Relaxed crystal structures

K2Sn(OH)6 (R-3), relaxed in r2SCAN+rVV10:
{"group": "R-3", "cell": {"a": 6.48, "c": 12.571}, "sites": [["K", "6c", 0, 0, 0.2869], ["Sn", "3a", 0, 0, 0], ["O", "18f", 0.0374, 0.4584, 0.7599], ["H", "18f", 0.0015, 0.5606, 0.8043]]}

ScGa2O3(OH)3 (Cm), relaxed in r2SCAN+rVV10:
{"group": "Cm", "cell": {"a": 5.29, "b": 9.156, "c": 4.929, "beta": 111.19}, "sites": [["Sc", "2a", 0, 0, 0], ["Ga", "4b", 0.0065, 0.3331, 0.0212], ["O", "2a", 0.4319, 0, 0.2582], ["O", "4b", 0.9149, 0.1737, 0.258], ["O", "2a", 0.5872, 0, 0.8203], ["O", "4b", 0.1137, 0.1761, 0.8176], ["H", "2a", 0.494, 0, 0.4778], ["H", "4b", 0.992, 0.1786, 0.4782]]}
